Relaxed point defects in Gd2GeO5 (P21/c)

Each is one defect in a periodic cell, named by the atoms that it adds and removes. Nearby atoms may have rearranged, and its site needn't be the most stable one. Unless it was free, the lattice is the bulk crystal's, which may come from another functional.

One interstitial Cu atom (CuGd16Ge8O40, net moment 1 μB), relaxed in r2SCAN with the lattice free:
65
Lattice="1.5624 7.0522 -6.6878 -0.0827 14.187 0.0669 4.7466 -14.1168 20.3592" pbc="T T T"
Gd 1.493 7.966 -5.126
Gd 1.362 15.031 -5.085
O 1.9 9.847 -3.89
O 1.818 16.839 -3.748
O 1.728 6.128 -3.567
O 1.778 13.141 -3.398
Gd 0.687 2.671 -1.802
Gd 0.766 9.754 -1.776
O 1.072 15.053 -0.388
O 0.985 7.977 -0.333
O 1.06 4.572 -0.04
O 0.994 11.717 0.058
Ge 2.765 4.177 0.168
Ge 2.737 11.376 0.221
O 2.973 10.004 1.286
O 3.217 3.062 1.399
O 2.199 0.6 2.184
O 2.128 7.532 2.153
O 3.172 11.584 3.284
O 2.99 4.996 3.378
Ge 1.96 6.374 3.508
Gd 2.498 9.505 3.503
Ge 1.852 -0.465 3.61
Gd 2.505 2.682 3.557
O 1.544 0.936 4.691
O 2.294 7.483 4.817
Cu 2.869 -2.017 4.919
O 1.354 3.411 5.403
O 1.355 10.204 5.521
O 2.239 -1.436 6.694
O 4.034 1.411 6.778
Gd 4.491 6.117 6.841
Gd 4.685 -0.903 6.91
Gd 1.681 1.014 6.907
O 4.025 8.541 6.93
O 2.16 5.741 7.032
Gd 1.694 8.091 6.98
O 4.921 -3.005 8.242
O 4.862 4.004 8.209
O 3.973 -0.426 8.993
O 4.039 6.617 9.025
Gd 3.788 -2.519 10.179
Gd 3.806 4.517 10.18
O 3.308 -4.973 10.262
Ge 4.28 0.725 10.277
O 3.307 2.144 10.278
Ge 4.218 7.794 10.303
O 4.105 -0.476 11.592
O 4.066 6.605 11.637
O 3.068 -3.01 12.295
O 3.021 4.139 12.407
Ge 3.448 -4.196 13.521
O 5.183 -4.544 13.721
Ge 3.404 2.942 13.651
O 5.138 2.609 13.833
O 5.235 -7.877 14.134
O 5.138 -0.82 14.15
Gd 5.563 -2.624 15.478
Gd 5.601 4.464 15.526
O 4.454 -5.988 17.176
O 4.392 1.093 17.231
O 4.399 -9.72 17.544
O 4.428 -2.663 17.574
Gd 4.815 -7.857 18.836
Gd 4.816 -0.806 18.867

One interstitial He atom (Gd16Ge8HeO40), relaxed in r2SCAN with the lattice free:
65
Lattice="1.7908 7.072 -6.5924 0.0301 14.1993 0.0673 3.9645 -14.0965 19.7895" pbc="T T T"
Gd 1.611 7.997 -5.043
Gd 1.628 15.091 -5.027
O 2.043 9.813 -3.713
O 2.054 16.906 -3.667
O 1.94 6.164 -3.262
O 1.941 13.228 -3.295
Gd 0.707 2.634 -1.76
Gd 0.735 9.733 -1.765
O 1.159 7.925 -0.41
O 1.175 15.015 -0.357
O 1.06 11.498 -0.19
O 1.035 4.508 -0.041
Ge 2.795 11.251 0.13
Ge 2.772 4.195 0.157
He 1.397 13.006 1.312
O 3.249 3.13 1.454
O 3.187 10.221 1.483
O 2.078 7.7 2.22
O 2.091 0.658 2.251
O 2.76 5.01 3.276
O 2.773 12.123 3.332
Ge 1.891 -0.606 3.526
Ge 1.886 6.469 3.504
Gd 2.475 2.603 3.606
Gd 2.459 9.708 3.65
O 2.442 0.429 4.818
O 2.37 7.526 4.812
O 1.242 2.93 5.474
O 1.192 10.089 5.527
Gd 4.2 -0.902 6.304
Gd 4.201 6.196 6.332
O 1.871 -1.424 6.569
O 1.869 5.657 6.62
O 3.906 1.508 6.703
O 3.885 8.615 6.667
Gd 1.568 0.984 6.943
Gd 1.578 8.1 6.978
O 4.56 -2.909 7.747
O 4.573 4.203 7.765
O 3.367 -0.355 8.461
O 3.389 6.769 8.491
Gd 3.295 -2.511 9.617
Gd 3.305 4.588 9.643
Ge 3.865 0.717 9.753
Ge 3.896 7.819 9.799
O 3.013 -4.911 9.965
O 2.99 2.179 9.967
O 3.681 -0.507 11.05
O 3.707 6.587 11.085
O 2.527 -3.036 11.771
O 2.558 4.07 11.807
Ge 2.983 -4.104 13.075
Ge 2.994 2.994 13.108
O 4.722 -4.415 13.277
O 4.723 2.675 13.334
O 4.621 -7.86 13.648
O 4.603 -0.733 13.671
Gd 5.034 -2.55 14.997
Gd 5.03 4.534 15.06
O 3.812 -6.054 16.531
O 3.844 1.049 16.589
O 3.713 -9.715 16.933
O 3.707 -2.62 16.943
Gd 4.143 -7.897 18.288
Gd 4.161 -0.82 18.298

One Ge vacancy (Gd32Ge15O80, net moment 2 μB), relaxed in r2SCAN:
127
Lattice="7.5662 -7.0872 6.603 7.5662 7.0872 6.603 11.5995 0 26.4223" pbc="T T T"
O 2.11 0.633 2.177
O 4.386 -3.117 5.143
Gd 4.208 -0.937 6.297
Ge 4.791 2.888 6.473
O 3.87 1.453 6.59
O 6.479 -4.618 6.724
O 6.523 2.579 6.683
O 6.326 -0.737 7.085
Gd 7.414 0.893 8.16
Gd 6.927 -2.653 8.259
Gd 6.844 4.434 8.379
O 9.681 0.559 8.797
O 7.878 -4.37 9.48
O 7.849 2.718 9.479
O 10.351 -2.232 9.755
O 7.759 -1.006 9.829
O 10.357 4.994 9.894
Ge 9.498 -0.737 10.023
O 5.679 0.948 9.981
Ge 9.473 6.453 10.041
Gd 10.038 2.559 10.236
Gd 9.984 -4.526 10.325
O 9.882 -6.677 11.381
O 9.97 0.275 11.369
O 11.924 -3.193 11.711
Gd 6.001 -0.921 11.704
O 8.761 -4.134 12.131
O 8.767 2.929 12.076
O 6.971 0.816 12.837
Gd 11.779 -0.952 12.9
Ge 12.351 2.888 13.062
O 11.404 1.461 13.171
O 9.482 -1.495 13.267
Ge 8.574 -2.937 13.463
O 13.954 -0.845 13.634
Gd 9.142 0.902 13.555
O 12.148 -2.962 14.34
O 12.18 4.129 14.339
O 9.032 3.034 14.648
Gd 14.963 0.876 14.753
O 11.025 -0.394 15.057
O 7.94 0.594 15.564
Gd 10.879 -2.599 16.215
Gd 10.968 4.534 16.218
Ge 11.498 -6.423 16.389
O 15.305 -0.961 16.429
Ge 11.5 0.656 16.366
O 13.235 0.958 16.58
O 10.613 2.107 16.589
O 10.652 -4.957 16.664
O 13.11 -2.718 16.954
O 13.104 4.364 16.991
O 11.31 -0.578 17.647
Gd 14.088 2.653 18.05
Gd 14.08 -4.45 18.054
Gd 13.57 -0.896 18.292
O 8.129 -0.023 18.27
O 10.113 -3.056 18.396
O 14.524 0.826 19.396
Gd 10.118 -0.93 19.53
Ge 10.603 2.922 19.626
O 14.424 -2.594 19.77
O 17.048 -1.488 19.822
O 9.698 1.469 19.774
O 14.42 4.487 19.81
O 12.346 -4.489 19.862
O 12.327 2.588 19.853
Ge 16.155 -2.939 19.982
Gd 16.701 0.931 20.166
O 12.246 -0.811 20.262
O 16.666 3.048 21.31
Gd 13.201 0.938 21.395
Gd 12.698 -2.643 21.602
Gd 12.627 4.445 21.634
O 18.536 -0.364 21.678
O 15.427 0.576 22.028
O 13.659 -4.363 22.697
O 13.648 2.751 22.705
O 16.133 -2.163 22.959
O 16.092 4.915 23.002
O 13.546 -0.973 23.123
O 11.418 0.903 23.074
Ge 15.294 -0.696 23.272
Ge 15.232 6.36 23.342
Gd 15.87 -4.447 23.411
Gd 15.804 2.551 23.539
O 18.905 -0.596 24.252
O 15.929 0.272 24.575
O 17.662 -3.096 24.937
Gd 11.746 -0.862 24.872
O 14.585 -4.144 25.287
O 14.596 2.659 25.374
O 12.713 0.772 26.017
Gd 17.607 -0.945 26.107
Ge 18.176 2.922 26.267
O 15.241 -1.461 26.35
O 17.289 1.472 26.472
Ge 14.341 -2.892 26.557
Gd 14.94 0.887 26.637
O 19.802 -0.819 26.867
O 15.37 4.617 26.884
O 17.952 -2.963 27.527
O 18.028 4.152 27.571
Gd 20.769 0.898 27.981
O 16.805 -0.452 28.231
O 16.19 2.157 29.306
Gd 16.72 -2.565 29.415
Gd 16.765 4.523 29.438
Ge 17.252 -6.445 29.502
Ge 17.203 0.723 29.457
O 16.351 -4.998 29.664
O 21.051 -0.911 29.682
O 18.91 1.131 29.678
O 18.873 -2.669 30.12
O 18.906 4.374 30.168
O 17.012 -0.422 30.827
Gd 19.88 2.64 31.256
Gd 20.014 -4.318 31.444
Gd 19.272 -0.913 31.536
O 20.33 0.843 32.603
O 19.865 -2.576 32.836
O 20.179 4.492 32.938
O 22.065 -1.627 33.351
Gd 22.519 1.073 33.387
O 22.341 3.14 34.479
O 24.244 -0.415 34.793
O 24.615 -0.586 37.401
